Relaxed point defects in GaZn2BrSe3 (P1)

Each is one defect in a periodic cell, named by the atoms that it adds and removes. Nearby atoms may have rearranged, and its site needn't be the most stable one. Unless it was free, the lattice is the bulk crystal's, which may come from another functional.

One Br vacancy (Br7Ga8Se24Zn16, charge -1), relaxed in r2SCAN:
55
Lattice="5.5679 -7.9359 -0.0101 5.5914 7.9369 0.012 0.0199 0.3029 15.7886" pbc="T T T"
Br 6.99 -5.823 0.004
Se 7.038 -1.764 0.006
Ga 5.708 4.186 0.042
Se 1.442 -1.799 0.054
Br 7.008 2.095 0.103
Se 9.925 0.068 1.922
Se 4.251 -3.844 1.961
Se 4.274 -0.052 1.976
Zn 2.936 1.959 2.008
Se 4.242 4.037 2.008
Zn 8.371 -1.837 2.051
Zn 8.546 2.014 2.079
Zn 2.622 -1.884 2.205
Zn 5.767 -3.868 3.887
Ga 5.585 -0.052 4.016
Se 1.51 2.007 3.983
Se 7.003 2.049 4.012
Ga 5.576 7.934 4.006
Se 7.134 -1.905 4.16
Se 6.823 5.89 4.25
Zn 5.184 3.918 4.39
Br 4.167 -3.862 5.824
Ga 3.485 2.51 5.765
Se 4.254 0.122 5.983
Ga 8.451 2.011 6.022
Se 9.887 0.102 6.059
Se 1.813 2.63 7.648
Zn 0.434 0.645 7.833
Zn 5.758 0.411 7.915
Se 7.037 2.482 7.851
Br 1.56 -1.558 7.962
Br 7.15 -1.617 7.951
Se 4.402 -3.59 9.776
Se 9.977 0.477 9.785
Zn 2.908 2.492 9.825
Se 4.484 4.367 9.83
Zn 3.008 -1.629 9.949
Zn 8.668 -1.597 9.893
Se 4.311 0.427 9.9
Zn 8.458 2.437 9.896
Zn 5.722 -7.447 11.793
Ga 5.707 -3.645 11.779
Zn 5.744 0.462 11.848
Se 1.515 -1.609 11.918
Se 7.125 -1.613 11.855
Se 1.619 2.416 11.929
Ga 5.723 4.284 11.863
Se 7.198 2.395 12.002
Se 4.326 -3.754 13.831
Br 9.853 0.337 13.808
Zn 2.959 -1.728 13.918
Zn 8.541 -1.746 13.874
Br 4.277 0.342 13.855
Se 4.332 4.161 13.889
Ga 5.732 -3.421 15.751

One Se vacancy (Br8Ga8Se23Zn16, charge +2), relaxed in r2SCAN:
55
Lattice="5.5679 -7.9359 -0.0101 5.5914 7.9369 0.012 0.0199 0.3029 15.7886" pbc="T T T"
Ga 5.754 -3.674 0.008
Se 1.439 -1.7 0.021
Ga 5.761 4.246 0.022
Br 7.03 -5.756 0.073
Br 7.062 2.177 0.081
Se 4.392 0.141 1.821
Se 9.988 0.142 1.849
Se 4.294 -3.748 1.975
Zn 8.379 -1.7 2.027
Zn 3.018 2.082 2.027
Zn 8.625 2.089 2.021
Se 4.288 4.177 1.985
Zn 2.793 -1.71 2.055
Zn 5.781 -3.683 3.901
Ga 0.019 0.085 3.916
Ga 5.618 0.089 3.858
Zn 5.767 4.261 3.915
Se 1.517 2.132 3.995
Se 7.096 2.151 3.973
Se 7.149 -1.735 4.145
Se 1.556 -1.74 4.169
Br 4.232 -3.772 5.87
Se 4.294 0.05 5.924
Br 4.237 4.122 5.906
Se 9.849 0.086 5.956
Ga 2.971 2.066 5.996
Ga 8.569 2.11 5.97
Zn 6.176 0.363 7.389
Se 7.061 -5.544 7.812
Se 7.112 2.466 7.833
Br 1.623 -1.629 7.891
Zn 0.171 0.378 7.915
Br 7.027 -1.757 8.007
Se 4.415 -3.669 9.819
Se 4.439 4.234 9.82
Zn 8.602 -1.719 9.925
Se 9.882 0.319 9.872
Zn 8.478 2.313 9.889
Zn 2.538 2.795 9.926
Zn 2.561 -2.247 9.983
Zn 5.655 -7.505 11.852
Ga 5.586 -3.71 11.924
Se 7.115 -1.745 11.911
Ga 5.584 4.19 11.943
Se 1.407 -1.696 11.969
Se 1.546 2.361 12.039
Se 7.198 2.398 11.984
Zn 6.133 0.362 12.443
Br 4.128 0.359 13.69
Br 9.805 0.322 13.839
Se 4.278 -3.804 13.945
Zn 2.934 -1.803 13.949
Zn 8.57 -1.796 13.955
Se 4.283 4.083 13.969
Se 7.04 -1.38 15.783

One Se vacancy (Br8Ga8Se23Zn16, charge -2), relaxed in r2SCAN:
55
Lattice="5.5679 -7.9359 -0.0101 5.5914 7.9369 0.012 0.0199 0.3029 15.7886" pbc="T T T"
Se 7.033 -1.727 0.018
Ga 5.661 4.246 0.032
Br 7.014 2.194 0.092
Se 4.31 0.159 1.724
Se 4.221 -3.755 1.942
Se 9.884 0.103 1.872
Zn 2.754 -1.667 1.995
Zn 2.893 2.043 2.034
Se 4.229 4.177 2.01
Zn 8.556 2.074 2.096
Zn 8.226 -1.691 2.185
Ga 5.607 -7.749 3.877
Zn 5.808 -3.768 3.858
Se 1.499 2.109 3.994
Se 7.057 2.095 4.017
Zn 5.799 4.217 3.96
Se 1.536 -1.718 4.107
Ga 4.964 0.162 4.149
Se 6.852 -1.657 4.172
Br 4.29 3.874 5.836
Br 4.236 -3.862 5.856
Se 9.862 0.053 5.937
Ga 8.494 2.031 6.01
Ga 4.014 1.297 6.48
Se 1.85 2.207 7.604
Zn 0.296 0.426 7.828
Br 1.63 -1.686 7.907
Br 7.035 -1.539 7.95
Se 7.194 2.496 7.939
Zn 5.71 0.558 8.059
Se 4.469 -3.634 9.801
Se 9.943 0.355 9.817
Zn 2.807 2.372 9.826
Se 4.381 4.293 9.806
Zn 3.044 -1.69 9.914
Zn 8.563 -1.666 9.888
Zn 8.548 2.389 9.953
Se 4.303 0.382 10.059
Zn 5.721 -7.5 11.794
Ga 5.696 -3.672 11.838
Ga 5.662 4.248 11.823
Se 1.492 -1.665 11.852
Se 7.109 -1.645 11.904
Zn 5.757 0.444 11.956
Se 1.592 2.373 11.968
Se 7.187 2.398 12.011
Br 9.828 0.34 13.791
Se 4.298 -3.728 13.854
Zn 8.531 -1.755 13.913
Zn 2.899 -1.731 13.877
Br 4.248 0.329 13.904
Se 4.305 4.153 13.875
Br 6.991 -5.426 15.774
Ga 5.703 -3.362 15.777
Se 1.404 -1.43 15.759

One Zn vacancy (Br8Ga8Se24Zn15, charge -2), loosely relaxed in r2SCAN:
55
Lattice="5.5679 -7.9359 -0.0101 5.5914 7.9369 0.012 0.0199 0.3029 15.7886" pbc="T T T"
Se 1.469 -1.726 0.036
Se 7.052 -1.703 0.013
Ga 5.741 4.252 0.041
Br 7.055 -5.717 0.078
Ga 5.69 -3.651 0.095
Br 7.065 2.198 0.106
Se 4.353 0.167 1.883
Se 9.973 0.171 1.881
Se 4.273 4.192 1.99
Se 4.402 -3.741 2.1
Zn 2.879 -1.81 2.065
Zn 8.324 -1.641 2.14
Zn 8.677 2.189 2.078
Zn 2.95 2.073 2.152
Ga 5.675 0.013 3.899
Ga 0.078 0.159 3.933
Zn 5.779 4.236 3.917
Se 6.998 -5.715 4.019
Se 7.081 2.136 3.989
Se 7.064 -1.82 4.133
Se 1.542 -1.748 4.138
Br 4.189 -3.885 5.85
Se 4.294 0.047 5.931
Se 9.844 0.049 5.948
Ga 2.883 1.977 5.945
Br 4.215 4.061 5.869
Ga 8.541 2.09 6.019
Se 7.088 -5.523 7.841
Zn 5.755 -7.53 7.854
Br 1.518 -1.684 7.945
Br 7.108 -1.698 7.944
Zn 5.761 0.372 7.888
Se 7.067 2.385 7.866
Se 4.396 -3.691 9.823
Se 4.407 4.25 9.837
Zn 2.995 -1.732 9.907
Zn 8.572 -1.725 9.911
Se 4.296 0.329 9.874
Se 9.88 0.336 9.858
Zn 2.855 2.346 9.898
Zn 8.43 2.349 9.9
Zn 0.137 0.398 11.819
Zn 5.723 0.398 11.829
Ga 5.659 -3.715 11.858
Se 1.507 -1.688 11.885
Se 7.084 -1.689 11.886
Ga 5.681 4.223 11.86
Se 1.578 2.336 11.996
Se 7.162 2.339 12.004
Br 4.245 0.312 13.808
Br 9.841 0.305 13.814
Se 4.332 -3.763 13.911
Zn 2.932 -1.776 13.914
Zn 8.509 -1.773 13.915
Se 4.34 4.161 13.908

One Ga vacancy (Br8Ga7Se24Zn16, charge -3), relaxed in r2SCAN:
55
Lattice="5.5679 -7.9359 -0.0101 5.5914 7.9369 0.012 0.0199 0.3029 15.7886" pbc="T T T"
Ga 5.735 -3.696 0
Se 1.479 -1.727 0.007
Se 7.061 -1.739 0.008
Ga 5.729 4.259 0.026
Br 7.067 -5.74 0.095
Br 7.081 2.201 0.083
Se 9.961 0.146 1.878
Se 4.421 0.169 1.884
Se 4.289 -3.751 1.967
Se 4.331 4.152 2.002
Zn 8.412 -1.75 2.071
Zn 2.829 -1.665 2.063
Zn 8.594 2.085 2.116
Zn 2.964 2.059 2.221
Ga 5.65 -7.728 3.933
Zn 5.836 -3.804 3.915
Se 7.078 2.132 4.01
Se 7.139 -1.791 4.115
Se 1.556 -1.71 4.109
Ga 5.528 0.013 4.069
Se 1.545 2.121 4.138
Zn 5.727 4.297 4.096
Br 4.163 -3.79 5.822
Se 4.225 0.122 5.946
Br 4.228 4.188 5.853
Se 9.877 0.066 5.964
Ga 8.539 2.034 6.016
Se 7.109 -5.476 7.819
Zn 5.708 0.375 7.767
Zn 0.299 0.532 7.917
Se 7.095 2.399 7.852
Br 1.477 -1.706 7.992
Br 7.117 -1.685 7.955
Se 4.375 -3.678 9.826
Zn 2.703 2.343 9.831
Zn 3.009 -1.689 9.889
Zn 8.58 -1.74 9.894
Se 9.867 0.319 9.874
Se 4.294 0.364 9.852
Zn 8.445 2.334 9.89
Se 4.374 4.216 9.852
Zn 5.697 -7.524 11.796
Ga 5.67 -3.742 11.819
Zn 5.72 0.4 11.768
Ga 5.681 4.215 11.82
Se 1.497 -1.683 11.881
Se 7.075 -1.702 11.881
Se 7.168 2.335 12.004
Se 1.575 2.327 12.063
Br 4.279 0.294 13.813
Br 9.825 0.301 13.83
Se 4.322 -3.773 13.89
Zn 2.934 -1.768 13.87
Zn 8.516 -1.779 13.869
Se 4.348 4.159 13.896

One interstitial Br atom (Br9Ga8Se24Zn16, charge +1), relaxed in r2SCAN:
57
Lattice="5.5679 -7.9359 -0.0101 5.5914 7.9369 0.012 0.0199 0.3029 15.7886" pbc="T T T"
Br 7.063 -5.741 0.04
Br 7.07 2.179 0.056
Se 4.411 0.193 1.792
Se 10.023 0.163 1.769
Se 4.308 -3.734 1.934
Se 4.317 4.223 1.924
Zn 2.83 -1.677 1.965
Zn 8.399 -1.661 1.951
Zn 3.046 2.135 1.975
Zn 8.652 2.102 1.957
Zn 5.922 4.294 3.704
Ga 5.605 -7.802 3.826
Ga 5.612 0.132 3.846
Zn 5.767 -3.639 3.876
Se 7.144 2.147 3.932
Se 1.529 2.175 3.938
Se 7.147 -1.691 4.043
Se 1.601 -1.685 4.094
Br 4.25 -3.779 5.847
Br 4.528 3.748 5.82
Se 4.302 -0.007 5.903
Se 9.922 0.142 5.881
Ga 2.815 1.853 6.005
Ga 8.559 2.083 5.988
Br 8.384 -2.633 7.06
Se 7.056 -5.648 7.881
Br 1.556 -1.78 7.886
Zn 0.213 0.246 7.924
Zn 5.613 0.687 7.859
Se 7.177 2.461 7.865
Br 6.665 -1.578 8.384
Se 4.408 -3.781 9.838
Zn 2.987 -1.833 9.903
Se 9.877 0.245 9.857
Se 4.289 0.272 9.873
Se 4.471 4.149 9.877
Zn 2.861 2.31 9.97
Zn 8.467 2.273 9.978
Zn 8.738 -1.834 10.246
Zn 0.172 0.335 11.814
Zn 5.749 0.348 11.835
Ga 5.675 -3.808 11.866
Se 1.519 -1.755 11.866
Ga 5.75 4.118 11.894
Se 7.067 -1.765 11.977
Se 1.601 2.267 12.037
Se 7.218 2.241 12.053
Zn 2.999 -1.783 13.843
Br 4.265 0.303 13.789
Br 9.873 0.28 13.8
Se 4.314 -3.834 13.898
Zn 8.588 -1.79 13.917
Se 4.347 4.103 13.899
Ga 5.783 -3.361 15.731
Se 1.509 -1.399 15.732
Se 7.06 -1.38 15.747
Ga 5.81 4.571 15.73

One interstitial Br atom (Br9Ga8Se24Zn16, charge -1), relaxed in r2SCAN:
57
Lattice="5.5679 -7.9359 -0.0101 5.5914 7.9369 0.012 0.0199 0.3029 15.7886" pbc="T T T"
Se 1.47 -1.695 0.012
Br 6.991 -5.731 0.099
Br 7.014 2.222 0.086
Se 9.875 0.187 1.75
Se 4.34 0.197 1.879
Se 4.213 4.245 1.897
Se 4.245 -3.685 1.987
Zn 8.282 -1.653 1.962
Zn 8.568 2.16 2.015
Zn 2.717 -1.639 2.11
Zn 2.962 2.137 2.073
Zn 5.685 4.312 3.812
Se 6.931 -5.859 3.941
Zn 5.753 -3.658 3.918
Ga 5.618 0.189 3.907
Ga 10.953 0.167 3.869
Se 7.028 2.275 3.926
Se 7.124 -1.69 4.093
Se 1.377 -1.655 4.168
Br 3.86 3.833 5.435
Br 4.19 -3.607 5.829
Se 4.387 0.06 5.943
Se 9.696 0.39 5.873
Ga 2.76 1.788 6.019
Ga 8.417 2.319 6.007
Br 4.896 5.832 7.497
Se 7.017 -5.698 7.908
Br 2.359 -1.477 7.945
Se 7.035 2.574 7.914
Br 6.967 -1.685 7.973
Zn 0.222 0.084 7.991
Zn 5.828 0.474 8.008
Zn 8.762 -1.808 9.683
Se 4.513 -3.76 9.892
Se 4.449 0.349 10.037
Se 9.849 0.351 9.952
Zn 2.808 2.174 10.029
Zn 8.455 2.385 9.961
Zn 3.237 -1.757 10.128
Se 4.352 4.035 10.066
Se 7.164 -1.773 11.83
Ga 5.755 -3.787 11.908
Se 1.488 -1.748 11.889
Zn 0.103 0.346 11.891
Zn 5.895 0.346 11.954
Ga 5.718 4.106 11.969
Se 1.59 2.219 12.14
Se 7.284 2.314 12.119
Zn 8.509 -1.802 13.843
Se 4.308 -3.8 13.911
Zn 2.942 -1.773 13.869
Br 4.287 0.274 13.859
Br 9.84 0.252 13.903
Se 4.309 4.113 13.956
Se 7.001 -1.386 15.721
Ga 5.707 -3.344 15.782
Ga 5.741 4.612 15.774

One interstitial Se atom (Br8Ga8Se25Zn16, charge -2), loosely relaxed in r2SCAN:
57
Lattice="5.5679 -7.9359 -0.0101 5.5914 7.9369 0.012 0.0199 0.3029 15.7886" pbc="T T T"
Br 7.033 -5.69 0.059
Br 7.038 2.245 0.071
Se 9.977 0.033 1.726
Se 4.321 0.043 1.829
Se 4.254 4.306 1.772
Se 4.273 -3.735 1.892
Zn 8.759 2.046 1.946
Zn 2.711 -1.742 2.001
Zn 8.262 -1.699 1.951
Zn 3.018 2.079 2.196
Zn 5.739 -3.746 3.877
Ga 11.02 0.054 3.881
Se 7.411 2.077 3.907
Se 6.794 -5.928 3.977
Ga 5.434 0.165 4.04
Se 1.488 -1.741 4.123
Se 7.053 -1.747 4.069
Zn 5.627 4.367 4.165
Se 4.353 2.441 4.313
Br 4.255 -3.836 5.917
Se 9.833 -0.011 6.008
Ga 8.59 2.007 5.972
Se 4.223 -0.281 6.208
Ga 3.138 2.002 6.23
Br 4.188 4.581 6.602
Se 7.113 2.398 7.807
Se 7.084 -5.558 7.891
Zn 0.233 0.334 7.896
Zn 5.814 0.366 7.924
Br 1.528 -1.741 8.001
Br 7.068 -1.717 8.031
Se 4.406 -3.697 9.789
Zn 8.625 -1.763 9.897
Zn 3.046 -1.71 9.91
Se 9.884 0.325 9.854
Se 4.321 0.359 9.9
Zn 8.436 2.345 9.873
Se 4.463 4.224 9.869
Zn 2.875 2.366 9.958
Ga 5.672 -3.72 11.811
Se 7.093 -1.701 11.844
Zn 0.147 0.393 11.803
Zn 5.768 0.406 11.827
Se 1.525 -1.68 11.858
Ga 5.726 4.205 11.861
Se 1.575 2.335 12.024
Se 7.218 2.329 11.997
Se 4.303 -3.77 13.836
Zn 2.979 -1.732 13.848
Br 9.835 0.3 13.786
Br 4.266 0.355 13.782
Se 4.325 4.146 13.831
Zn 8.516 -1.782 13.853
Ga 5.747 -3.353 15.726
Se 1.492 -1.365 15.699
Se 6.987 -1.352 15.674
Ga 5.734 4.641 15.706

One interstitial Zn atom (Br8Ga8Se24Zn17, charge +2), relaxed in r2SCAN:
57
Lattice="5.5679 -7.9359 -0.0101 5.5914 7.9369 0.012 0.0199 0.3029 15.7886" pbc="T T T"
Br 7.026 -5.759 0.051
Br 7.056 2.178 0.071
Se 4.395 0.147 1.834
Se 9.973 0.143 1.835
Se 4.261 -3.744 1.949
Zn 2.771 -1.689 2.009
Zn 8.369 -1.71 2.005
Zn 3.022 2.091 1.976
Zn 8.601 2.086 2.001
Se 4.288 4.182 1.953
Zn 5.809 -3.643 3.784
Ga 5.598 0.106 3.886
Zn 5.754 4.268 3.876
Ga 5.595 8.01 3.899
Se 1.481 2.148 3.954
Se 7.091 2.16 3.98
Se 1.551 -1.742 4.143
Se 7.145 -1.717 4.145
Br 4.257 -3.811 5.92
Se 4.255 0.088 5.924
Se 9.853 0.06 5.945
Ga 2.933 2.079 5.912
Br 4.197 4.125 5.876
Ga 8.433 1.959 6.026
Br 1.547 -1.706 7.895
Br 7.096 -1.7 7.904
Zn 0.124 0.27 7.929
Zn 5.664 0.488 7.899
Se 1.595 2.256 7.929
Se 7.065 2.442 7.869
Zn 5.722 -3.746 8.011
Se 4.472 4.249 9.807
Se 4.287 -3.689 9.936
Zn 2.907 -1.63 9.919
Se 4.322 0.329 9.905
Se 9.863 0.312 9.886
Zn 8.355 2.236 9.944
Zn 8.64 -1.779 10.055
Zn 2.977 2.38 10.087
Zn 5.698 -7.541 11.867
Ga 5.738 -3.711 11.948
Se 1.502 -1.67 11.899
Se 7.086 -1.685 11.91
Zn 5.729 0.404 11.902
Ga 5.708 4.227 11.878
Se 1.587 2.322 12.046
Se 7.175 2.333 12.044
Br 4.257 0.348 13.843
Br 9.825 0.343 13.831
Se 4.298 -3.776 13.897
Zn 8.574 -1.754 13.919
Zn 2.97 -1.723 13.904
Se 4.331 4.143 13.894
Ga 5.772 -3.369 15.761
Se 1.462 -1.386 15.772
Se 7.048 -1.391 15.774
Ga 5.788 4.563 15.76

One interstitial Ga atom (Br8Ga9Se24Zn16, charge +3), loosely relaxed in r2SCAN:
57
Lattice="5.5679 -7.9359 -0.0101 5.5914 7.9369 0.012 0.0199 0.3029 15.7886" pbc="T T T"
Br 7.022 -5.755 0.044
Br 7.058 2.185 0.067
Se 9.98 0.146 1.815
Se 4.39 0.156 1.815
Se 4.248 -3.727 1.947
Zn 3.033 2.109 1.947
Se 4.29 4.197 1.942
Zn 2.757 -1.671 2.001
Zn 8.373 -1.697 1.998
Zn 8.612 2.089 1.982
Zn 5.858 -3.615 3.713
Se 7.036 -5.779 3.918
Ga 5.593 0.124 3.859
Zn 5.746 4.284 3.86
Ga 5.598 8.001 3.873
Se 7.091 2.177 3.964
Se 1.556 -1.741 4.147
Se 7.148 -1.688 4.147
Se 4.215 0.104 5.897
Se 9.854 0.05 5.935
Ga 2.926 2.115 5.853
Br 4.191 4.141 5.883
Br 4.307 -3.795 6.006
Ga 8.387 1.9 6.008
Br 7.042 -1.782 7.901
Br 1.559 -1.702 7.865
Zn 0.091 0.232 7.923
Zn 5.568 0.547 7.866
Se 1.592 2.252 7.946
Se 7.049 2.434 7.855
Ga 5.717 -3.793 8.042
Se 4.504 4.239 9.806
Se 4.285 -3.704 9.934
Zn 2.873 -1.597 9.902
Se 4.332 0.32 9.915
Se 9.867 0.303 9.892
Zn 8.313 2.176 9.928
Zn 8.695 -1.8 10.135
Zn 3.027 2.385 10.156
Se 1.518 -1.682 11.9
Se 7.095 -1.68 11.927
Zn 0.126 0.37 11.908
Zn 5.741 0.416 11.931
Ga 5.725 4.219 11.899
Ga 5.779 -3.714 12.002
Se 7.204 2.333 12.05
Se 1.59 2.301 12.063
Br 9.816 0.344 13.839
Br 4.255 0.359 13.844
Se 4.292 -3.783 13.899
Zn 2.982 -1.719 13.916
Se 4.334 4.132 13.893
Zn 8.589 -1.764 13.957
Ga 5.777 -3.366 15.768
Se 1.458 -1.371 15.762
Se 7.039 -1.379 15.778
Ga 5.798 4.571 15.756

One interstitial Ga atom (Br8Ga9Se24Zn16, charge +1), loosely relaxed in r2SCAN:
57
Lattice="5.5679 -7.9359 -0.0101 5.5914 7.9369 0.012 0.0199 0.3029 15.7886" pbc="T T T"
Se 1.457 -1.699 0
Se 7.016 -1.71 0.006
Br 7.037 -5.767 0.063
Br 7.049 2.171 0.068
Se 9.957 0.122 1.8
Se 4.399 0.132 1.862
Se 4.279 4.182 1.908
Se 4.291 -3.762 1.971
Zn 2.794 -1.72 2.025
Zn 8.347 -1.713 2.026
Zn 3.024 2.079 2.01
Zn 8.615 2.083 1.99
Zn 5.851 4.236 3.724
Zn 5.753 -3.685 3.917
Ga 5.6 0.078 3.922
Ga 11.148 0.093 3.853
Se 7.102 2.125 3.949
Se 1.473 2.098 3.952
Se 1.529 -1.738 4.143
Se 7.149 -1.751 4.16
Br 4.171 3.886 5.585
Br 4.194 -3.751 5.873
Se 9.886 0.222 5.934
Se 4.319 -0.013 5.974
Ga 2.85 1.855 5.994
Ga 8.468 2.149 6.009
Ga 4.504 5.74 7.687
Se 7.115 -5.425 7.839
Br 1.715 -1.513 7.933
Zn 5.782 0.445 7.945
Se 7.062 2.487 7.874
Zn 5.781 -7.402 7.952
Br 7.049 -1.682 8.037
Se 4.432 -3.703 9.818
Se 9.862 0.325 9.889
Se 4.325 0.36 9.909
Zn 8.442 2.383 9.94
Zn 3.089 -1.732 10.025
Zn 2.814 2.286 9.967
Se 4.329 4.236 10.004
Zn 8.476 -1.704 10.119
Ga 5.65 -3.756 11.876
Se 1.518 -1.681 11.904
Zn 0.133 0.391 11.869
Zn 5.698 0.446 11.909
Ga 5.757 4.211 11.943
Se 6.999 -1.681 11.997
Se 1.574 2.315 12.049
Se 7.208 2.326 12.04
Br 9.828 0.305 13.837
Se 4.285 -3.799 13.909
Zn 8.544 -1.77 13.927
Zn 2.978 -1.738 13.909
Br 4.234 0.358 13.873
Se 4.33 4.137 13.911
Ga 5.758 -3.385 15.761
Ga 5.791 4.564 15.753

Se in place of one Br atom (Br7Ga8Se25Zn16, charge -1), relaxed in r2SCAN:
56
Lattice="5.5679 -7.9359 -0.0101 5.5914 7.9369 0.012 0.0199 0.3029 15.7886" pbc="T T T"
Se 7.058 -1.725 0.015
Ga 5.736 4.262 0.009
Br 7.05 -5.754 0.074
Br 7.067 2.188 0.081
Se 4.385 0.14 1.865
Se 9.961 0.139 1.881
Se 4.291 -3.765 1.962
Zn 2.786 -1.716 2.043
Se 4.321 4.163 2.001
Zn 8.386 -1.743 2.072
Zn 3.011 2.09 2.078
Zn 8.587 2.083 2.069
Zn 5.777 -3.727 3.914
Ga 0.045 0.089 3.938
Ga 5.571 0.091 3.956
Se 1.505 2.116 4.017
Se 7.074 2.131 4.005
Se 1.54 -1.777 4.121
Zn 5.637 4.231 4.143
Se 7.105 -1.749 4.155
Br 4.194 -3.84 5.854
Se 9.871 0.049 5.968
Se 4.25 0.091 5.971
Ga 8.506 2.009 6.028
Se 4.162 4.262 5.957
Ga 3.08 2.229 6.061
Se 7.07 -5.532 7.847
Br 1.541 -1.714 7.935
Br 7.089 -1.674 7.943
Zn 0.25 0.374 7.919
Zn 5.766 0.392 7.912
Se 7.085 2.423 7.862
Se 4.411 -3.68 9.809
Se 4.417 4.25 9.806
Zn 3.001 -1.731 9.91
Zn 8.581 -1.732 9.899
Se 4.285 0.342 9.872
Se 9.881 0.333 9.856
Zn 2.843 2.368 9.897
Zn 8.456 2.36 9.908
Ga 5.682 -3.717 11.829
Zn 0.137 0.402 11.816
Zn 5.719 0.404 11.816
Ga 5.679 4.215 11.832
Se 1.498 -1.687 11.871
Se 7.087 -1.684 11.873
Se 1.585 2.335 12.004
Se 7.167 2.338 11.995
Br 4.265 0.308 13.821
Br 9.835 0.315 13.819
Se 4.322 -3.78 13.88
Zn 2.946 -1.763 13.865
Zn 8.528 -1.763 13.877
Se 4.336 4.16 13.894
Ga 5.761 -3.38 15.766
Se 1.489 -1.415 15.778

Se in place of one Zn atom (Br8Ga8Se25Zn15, charge +4), relaxed in r2SCAN:
56
Lattice="5.5679 -7.9359 -0.0101 5.5914 7.9369 0.012 0.0199 0.3029 15.7886" pbc="T T T"
Ga 5.836 -3.716 0.03
Se 1.461 -1.696 0.115
Br 1.512 2.139 0.054
Br 7.093 2.169 0.055
Ga 5.801 4.21 0.053
Zn 3.177 -1.742 1.799
Se 9.96 0.163 1.843
Se 4.484 0.226 1.887
Se 4.233 4.194 1.943
Se 4.375 -3.822 2.02
Zn 8.331 -1.67 2.045
Zn 2.986 2.081 2.025
Zn 8.566 2.098 2.022
Zn 5.54 4.144 3.947
Zn 5.797 -3.663 4
Ga 5.648 0.097 3.966
Ga 10.973 0.29 3.967
Se 1.49 2.125 4.019
Se 7.042 2.202 3.983
Se 1.305 -1.722 4.215
Se 7.17 -1.73 4.187
Se 9.632 0.117 5.948
Br 4.12 4.091 5.928
Br 4.245 -3.832 5.955
Se 4.302 0.054 5.977
Ga 2.918 1.998 6.026
Ga 8.391 2.164 6.026
Br 1.39 -1.794 6.576
Zn 5.524 -7.309 7.743
Se 7.088 -5.559 7.891
Zn 5.865 0.317 7.854
Se 6.987 2.462 7.92
Br 7.08 -1.769 7.968
Se 9.924 0.279 9.839
Se 4.481 4.219 9.793
Zn 8.56 -1.791 9.908
Se 2.936 -1.75 9.942
Zn 8.347 2.193 9.901
Se 4.381 -3.615 9.968
Se 4.336 0.267 10.004
Zn 2.823 2.411 9.955
Zn 5.69 -7.433 11.808
Se 7.171 -1.689 11.942
Ga 5.668 4.075 11.858
Se 1.582 -1.703 11.985
Se 7.221 2.272 12.042
Se 1.608 2.368 12.038
Ga 5.766 -3.651 12.079
Zn 5.798 0.319 12.075
Br 9.974 0.289 13.844
Br 4.23 0.393 13.906
Se 4.405 4.186 13.913
Se 4.318 -3.823 13.986
Zn 8.604 -1.739 13.971
Zn 3.105 -1.738 14.1
Se 7.049 -1.383 15.784

Se in place of one Zn atom (Br8Ga8Se25Zn15, charge +2), relaxed in r2SCAN:
56
Lattice="5.5679 -7.9359 -0.0101 5.5914 7.9369 0.012 0.0199 0.3029 15.7886" pbc="T T T"
Se 1.443 -1.704 0.004
Se 7.04 -1.699 0.012
Ga 5.774 4.231 0.024
Br 7.061 -5.761 0.061
Ga 5.778 -3.692 0.052
Br 7.068 2.172 0.058
Se 9.967 0.142 1.842
Se 4.392 0.14 1.867
Se 4.279 -3.765 1.984
Zn 2.798 -1.709 2.044
Zn 3.018 2.082 2.045
Zn 8.591 2.078 2.037
Se 4.285 4.18 1.971
Zn 8.366 -1.7 2.066
Ga 5.563 -7.846 3.9
Zn 5.747 -3.682 3.928
Ga 5.583 0.077 3.936
Zn 5.746 4.26 3.918
Se 1.487 2.132 3.989
Se 7.05 2.14 3.976
Se 1.537 -1.74 4.129
Se 7.125 -1.747 4.175
Br 4.18 -3.825 5.888
Se 9.781 0.07 5.915
Br 4.196 4.102 5.884
Se 4.248 0.054 5.976
Ga 2.912 2.047 6.005
Ga 8.473 2.059 5.985
Br 6.874 6.197 7.617
Zn 5.717 -7.526 7.794
Zn 5.831 0.353 7.835
Se 7.049 -5.521 7.856
Se 7.045 2.437 7.86
Br 7.081 -1.732 7.957
Se 9.903 0.335 9.833
Se 4.456 4.245 9.783
Se 4.413 -3.655 9.934
Se 2.949 -1.731 9.915
Zn 8.582 -1.735 9.891
Zn 8.365 2.247 9.887
Zn 2.817 2.427 9.893
Se 4.383 0.377 9.963
Zn 5.665 -7.452 11.8
Ga 5.648 4.12 11.841
Se 7.149 -1.669 11.912
Ga 5.771 -3.662 12.028
Se 1.534 -1.697 11.989
Zn 5.798 0.373 12.01
Se 7.216 2.328 12.025
Se 1.606 2.352 12.001
Br 9.906 0.314 13.822
Se 4.333 -3.818 13.946
Br 4.245 0.366 13.867
Se 4.363 4.173 13.89
Zn 8.573 -1.744 13.952
Zn 3.079 -1.761 14.055
